Relaxed structures from a DFT study of As on Ge's site at the extrinsic stacking fault on (111) in Ge (Fd-3m)

They can include metastable forms, forms that only their symmetry keeps from distorting, and reference structures, such as a clean host or a free molecule. Many lattices were held, and may come from another functional. Learned potentials proposed many of the starting structures, and made any amorphous part.

A periodic cell with the fault and a point defect at one site (1 As and 167 Ge atoms, charge +1), relaxed in r2SCAN:
168
Lattice="12.0491 -6.9566 0 0 13.9131 0 0 0 22.9983" pbc="T T T"
Ge 6.024 -3.478 2.442
Ge 10.033 -3.472 2.447
Ge 4.027 0.004 2.447
Ge 8.033 0 2.44
Ge 2.017 3.485 2.447
Ge 6.026 3.479 2.441
Ge 10.04 3.467 2.447
Ge 0 6.955 2.441
Ge 4.017 6.956 2.441
Ge 8.023 6.961 2.447
Ge 2.01 10.424 2.447
Ge 0 0 2.486
Ge 8.03 -4.635 3.266
Ge 2.029 -1.171 3.255
Ge 6.031 -1.162 3.264
Ge 10.041 -1.153 3.264
Ge 0.001 2.342 3.255
Ge 4.021 2.321 3.266
Ge 8.029 2.315 3.264
Ge 2.01 5.803 3.264
Ge 6.02 5.795 3.264
Ge 10.022 5.786 3.255
Ge 0.001 9.271 3.266
Ge 4.022 9.272 3.264
Ge 8.031 -4.637 5.723
Ge 2.003 -1.157 5.72
Ge 6.025 -1.159 5.721
Ge 10.04 -1.16 5.721
Ge 0 2.312 5.719
Ge 4.018 2.319 5.723
Ge 8.034 2.317 5.721
Ge 2.01 5.797 5.721
Ge 6.024 5.797 5.721
Ge 10.046 5.8 5.719
Ge 0 9.273 5.723
Ge 4.016 9.274 5.721
Ge 10.04 -5.796 6.542
Ge 4.017 -2.319 6.537
Ge 8.033 -2.319 6.543
Ge 2.011 1.16 6.542
Ge 6.026 1.159 6.543
Ge 10.042 1.159 6.543
Ge 0.001 4.637 6.536
Ge 4.018 4.638 6.543
Ge 8.034 4.638 6.537
Ge 2.009 8.115 6.543
Ge 6.025 8.116 6.543
Ge 0.001 11.592 6.542
Ge 10.042 -5.798 9.022
Ge 4.016 -2.318 9.019
Ge 8.033 -2.319 9.022
Ge 2.008 1.159 9.022
Ge 6.026 1.159 9.023
Ge 10.042 1.159 9.023
Ge 0.001 4.636 9.018
Ge 4.017 4.637 9.023
Ge 8.035 4.638 9.018
Ge 2.009 8.115 9.023
Ge 6.025 8.116 9.023
Ge 0.001 11.595 9.022
Ge 8.033 -4.638 9.84
Ge 2.008 -1.16 9.841
Ge 6.024 -1.161 9.84
Ge 10.042 -1.161 9.84
Ge 0 2.318 9.841
Ge 4.016 2.318 9.84
Ge 8.033 2.319 9.84
Ge 2.007 5.796 9.84
Ge 6.025 5.796 9.84
Ge 10.041 5.796 9.841
Ge 0 9.275 9.84
Ge 4.016 9.276 9.84
Ge 8.035 -4.638 12.294
Ge 2.01 -1.159 12.295
Ge 6.026 -1.16 12.295
Ge 10.044 -1.159 12.295
Ge 0.002 2.32 12.295
Ge 4.018 2.319 12.294
Ge 8.034 2.32 12.295
Ge 2.009 5.798 12.295
Ge 6.026 5.796 12.295
Ge 10.042 5.797 12.295
Ge 0.002 9.276 12.294
Ge 4.019 9.276 12.295
Ge 6.027 -3.48 13.115
Ge 10.041 -3.478 13.113
Ge 0.001 0 13.112
Ge 4.018 0 13.113
Ge 8.034 0 13.112
Ge 2.009 3.478 13.113
Ge 6.024 3.477 13.115
Ge 10.042 3.478 13.113
Ge 0.001 6.958 13.115
Ge 4.017 6.956 13.112
Ge 8.033 6.956 13.113
Ge 2.009 10.434 13.113
Ge 6.027 -3.48 15.596
Ge 10.041 -3.477 15.593
Ge 0.001 0 15.591
Ge 4.019 -0.001 15.593
Ge 8.033 0 15.592
Ge 2.009 3.48 15.593
Ge 6.023 3.476 15.597
Ge 10.04 3.477 15.593
Ge 0.001 6.959 15.597
Ge 4.017 6.956 15.592
Ge 8.031 6.956 15.593
Ge 2.01 10.433 15.593
Ge 8.038 -4.64 16.417
Ge 2.01 -1.16 16.408
Ge 6.027 -1.16 16.414
Ge 10.042 -1.158 16.414
Ge 0.001 2.32 16.407
Ge 4.013 2.317 16.418
Ge 8.033 2.318 16.414
Ge 2.01 5.799 16.414
Ge 6.024 5.797 16.414
Ge 10.041 5.797 16.408
Ge 0.001 9.28 16.418
Ge 4.019 9.275 16.414
Ge 8.031 -4.637 18.879
Ge 2.017 -1.165 18.865
Ge 6.027 -1.16 18.871
Ge 10.04 -1.157 18.871
Ge 0 2.329 18.865
Ge 4.019 2.32 18.88
Ge 8.031 2.317 18.871
Ge 2.009 5.799 18.871
Ge 6.022 5.797 18.871
Ge 10.032 5.792 18.865
Ge 0 9.273 18.88
Ge 4.018 9.273 18.872
Ge 10.052 -5.803 19.674
Ge 4.023 -2.322 19.69
Ge 8.036 -2.317 19.693
Ge 1.998 1.153 19.675
Ge 6.025 1.157 19.693
Ge 10.039 1.161 19.693
Ge 0.001 4.644 19.69
Ge 4.015 4.64 19.693
Ge 8.028 4.635 19.69
Ge 2.011 8.117 19.693
Ge 6.025 8.114 19.693
Ge 0.001 11.607 19.675
Ge 10.004 -5.776 22.139
Ge 4.026 -2.325 22.147
Ge 8.033 -2.322 22.15
Ge 2.046 1.181 22.139
Ge 0 4.649 22.147
Ge 4.016 4.635 22.15
Ge 8.023 4.632 22.147
Ge 0.001 11.551 22.139
Ge 6.022 1.161 22.15
Ge 10.043 1.161 22.15
Ge 2.006 8.117 22.15
Ge 6.027 8.117 22.15
Ge 6.031 -3.481 22.983
Ge 10.053 -3.461 22.99
As 0.001 0 22.977
Ge 4.026 -0.018 22.99
Ge 8.033 0 22.981
Ge 1.998 3.495 22.99
Ge 6.02 3.476 22.982
Ge 10.022 3.48 22.99
Ge 8.024 6.939 22.99
Ge 0.001 6.963 22.982
Ge 4.017 6.957 22.981
Ge 2.029 10.436 22.99
